Relaxed structures: monolayer Bi2Te3 on Ir(111)

The learned potential PET-MAD placed the sheet on the contact. DFT then relaxed the sheet and the contact's outer planes.

The sheet on a slab of the contact (Bi14Ir76Te21), relaxed in r2SCAN+rVV10:
111
Lattice="-2.186 11.359 0 -8.7441 -7.5726 0 0 0 30.8154" pbc="T T F"
Ir -8.169 -4.982 7.016
Ir -5.638 -4.185 7.016
Ir -7.594 -2.391 7.016
Ir -5.062 -1.594 7.016
Ir -2.531 -0.797 7.016
Ir -9.55 -0.598 7.016
Ir 0 0 7.016
Ir -7.018 0.199 7.016
Ir -4.487 0.996 7.016
Ir -1.956 1.794 7.016
Ir -8.974 1.993 7.016
Ir -6.443 2.79 7.016
Ir -3.912 3.587 7.016
Ir -1.381 4.384 7.016
Ir -8.399 4.583 7.016
Ir -5.868 5.381 7.016
Ir -3.337 6.178 7.016
Ir -5.293 7.971 7.016
Ir -2.761 8.768 7.016
Ir -7.709 -6.443 9.216
Ir -7.133 -3.853 9.216
Ir -4.602 -3.056 9.216
Ir -9.089 -2.059 9.216
Ir -6.558 -1.262 9.216
Ir -4.027 -0.465 9.216
Ir -1.496 0.332 9.216
Ir -8.514 0.531 9.216
Ir -5.983 1.329 9.216
Ir -3.452 2.126 9.216
Ir -10.47 2.325 9.216
Ir -0.92 2.923 9.216
Ir -7.939 3.122 9.216
Ir -5.408 3.919 9.216
Ir -2.876 4.716 9.216
Ir -7.363 5.713 9.216
Ir -4.832 6.51 9.216
Ir -2.301 7.307 9.216
Ir -4.257 9.101 9.216
Ir -6.673 -5.314 11.429
Ir -8.629 -3.521 11.429
Ir -6.098 -2.723 11.429
Ir -3.567 -1.926 11.429
Ir -8.054 -0.93 11.429
Ir -5.523 -0.133 11.429
Ir -2.991 0.664 11.429
Ir -10.01 0.864 11.429
Ir -0.46 1.461 11.429
Ir -7.479 1.661 11.429
Ir -4.947 2.458 11.429
Ir -2.416 3.255 11.429
Ir -9.434 3.454 11.429
Ir -6.903 4.251 11.429
Ir -4.372 5.048 11.429
Ir -1.841 5.846 11.429
Ir -6.328 6.842 11.429
Ir -3.797 7.639 11.429
Ir -3.221 10.23 11.429
Ir -8.17 -4.988 13.646
Ir -5.642 -4.199 13.643
Ir -5.071 -1.583 13.644
Ir -9.553 -0.589 13.614
Ir -4.492 1 13.637
Ir -8.973 1.993 13.614
Ir -6.449 2.782 13.61
Ir -10.92 3.785 13.61
Ir -3.33 6.179 13.64
Ir -5.278 7.973 13.643
Ir -7.594 -2.381 13.66
Ir -2.523 -0.8 13.662
Ir -7.019 0.201 13.705
Ir -1.944 1.801 13.656
Ir -3.911 3.57 13.657
Ir -1.396 4.393 13.654
Ir -8.399 4.582 13.704
Ir -5.874 5.375 13.66
Ir -2.76 8.769 13.7
Te -4.587 -3.066 15.915
Te -8.793 -3.233 15.964
Te -2.548 0.638 15.99
Te -4.568 4.69 15.982
Te -2.356 8.335 16.239
Te -6.834 0.687 16.258
Te -8.897 4.439 16.258
Bi -2.402 3.248 17.812
Bi -6.634 -4.396 17.943
Bi -8.935 -0.731 17.898
Bi -4.667 -0.627 17.931
Bi -6.64 3.303 17.905
Bi -4.595 7.164 17.928
Bi -2.51 10.856 17.904
Te -8.932 -5.51 19.939
Te -4.496 1.909 19.946
Te -8.949 1.962 19.948
Te -2.484 5.72 19.944
Te -6.809 -1.82 19.98
Te -2.369 -1.776 19.983
Te -6.728 5.713 19.985
Bi -6.783 0.741 21.998
Bi -8.967 4.452 21.983
Bi -2.345 8.282 21.996
Bi -8.979 -3.075 22.052
Bi -4.574 -3.085 22.121
Bi -2.365 0.733 22.067
Bi -4.563 4.458 22.065
Te -6.782 -4.336 23.75
Te -8.935 -0.53 23.756
Te -4.558 -0.545 23.756
Te -6.795 3.226 23.756
Te -2.384 3.229 23.832
Te -4.574 6.996 23.757
Te -2.367 10.778 23.757

The sheet on a slab of the contact (Bi14Ir95Te21), relaxed in r2SCAN+rVV10:
130
Lattice="-2.186 11.359 0 -8.7441 -7.5726 0 0 0 33.071" pbc="T T F"
Ir -6.673 -5.314 7.024
Ir -8.629 -3.521 7.024
Ir -6.098 -2.723 7.024
Ir -3.567 -1.926 7.024
Ir -8.054 -0.93 7.024
Ir -5.523 -0.133 7.024
Ir -2.991 0.664 7.024
Ir -10.01 0.864 7.024
Ir -0.46 1.461 7.024
Ir -7.479 1.661 7.024
Ir -4.947 2.458 7.024
Ir -2.416 3.255 7.024
Ir -9.434 3.454 7.024
Ir -6.903 4.251 7.024
Ir -4.372 5.048 7.024
Ir -1.841 5.846 7.024
Ir -6.328 6.842 7.024
Ir -3.797 7.639 7.024
Ir -3.221 10.23 7.024
Ir -8.169 -4.982 9.223
Ir -5.638 -4.185 9.223
Ir -7.594 -2.391 9.223
Ir -5.062 -1.594 9.223
Ir -2.531 -0.797 9.223
Ir -9.55 -0.598 9.223
Ir 0 0 9.223
Ir -7.018 0.199 9.223
Ir -4.487 0.996 9.223
Ir -1.956 1.794 9.223
Ir -8.974 1.993 9.223
Ir -6.443 2.79 9.223
Ir -3.912 3.587 9.223
Ir -1.381 4.384 9.223
Ir -8.399 4.583 9.223
Ir -5.868 5.381 9.223
Ir -3.337 6.178 9.223
Ir -5.293 7.971 9.223
Ir -2.761 8.768 9.223
Ir -7.709 -6.443 11.454
Ir -7.133 -3.853 11.454
Ir -4.602 -3.056 11.454
Ir -9.089 -2.059 11.454
Ir -6.558 -1.262 11.454
Ir -4.027 -0.465 11.454
Ir -1.496 0.332 11.454
Ir -8.514 0.531 11.454
Ir -5.983 1.329 11.454
Ir -3.452 2.126 11.454
Ir -10.47 2.325 11.454
Ir -0.92 2.923 11.454
Ir -7.939 3.122 11.454
Ir -5.408 3.919 11.454
Ir -2.876 4.716 11.454
Ir -7.363 5.713 11.454
Ir -4.832 6.51 11.454
Ir -2.301 7.307 11.454
Ir -4.257 9.101 11.454
Ir -6.673 -5.314 13.686
Ir -8.629 -3.521 13.686
Ir -6.098 -2.723 13.686
Ir -3.567 -1.926 13.686
Ir -8.054 -0.93 13.686
Ir -5.523 -0.133 13.686
Ir -2.991 0.664 13.686
Ir -10.01 0.864 13.686
Ir -0.46 1.461 13.686
Ir -7.479 1.661 13.686
Ir -4.947 2.458 13.686
Ir -2.416 3.255 13.686
Ir -9.434 3.454 13.686
Ir -6.903 4.251 13.686
Ir -4.372 5.048 13.686
Ir -1.841 5.846 13.686
Ir -6.328 6.842 13.686
Ir -3.797 7.639 13.686
Ir -3.221 10.23 13.686
Ir -8.171 -4.988 15.906
Ir -5.641 -4.198 15.891
Ir -7.594 -2.379 15.92
Ir -5.071 -1.585 15.892
Ir -2.521 -0.802 15.921
Ir -9.551 -0.59 15.865
Ir -4.49 1 15.899
Ir -1.943 1.8 15.906
Ir -8.974 1.993 15.868
Ir -6.448 2.784 15.861
Ir -3.913 3.57 15.907
Ir -10.922 3.784 15.861
Ir -1.395 4.394 15.904
Ir -5.876 5.374 15.92
Ir -3.332 6.178 15.9
Ir -5.279 7.973 15.892
Ir -7.018 0.204 15.969
Ir -8.401 4.58 15.966
Ir -2.758 8.768 15.963
Te -8.769 -3.282 18.193
Te -4.588 -3.071 18.164
Te -2.616 0.647 18.221
Te -4.549 4.725 18.217
Te -6.848 0.675 18.511
Te -8.899 4.425 18.505
Te -2.362 8.341 18.49
Bi -2.404 3.25 20.047
Bi -8.951 -0.755 20.12
Bi -6.626 3.299 20.127
Bi -2.538 10.872 20.122
Bi -6.624 -4.412 20.2
Bi -4.686 -0.642 20.195
Bi -4.6 7.172 20.19
Te -8.937 -5.509 22.169
Te -6.829 -1.838 22.223
Te -2.376 -1.763 22.229
Te -4.493 1.903 22.172
Te -8.956 1.959 22.164
Te -6.713 5.702 22.23
Te -2.493 5.714 22.181
Bi -6.794 0.738 24.22
Bi -8.972 4.44 24.208
Bi -2.344 8.281 24.222
Bi -8.988 -3.085 24.303
Bi -2.37 0.734 24.316
Bi -4.562 4.45 24.316
Bi -4.58 -3.091 24.352
Te -6.788 -4.347 25.981
Te -8.942 -0.528 25.987
Te -4.567 -0.545 25.984
Te -6.805 3.213 25.987
Te -4.573 6.99 25.987
Te -2.364 10.775 25.99
Te -2.388 3.223 26.093
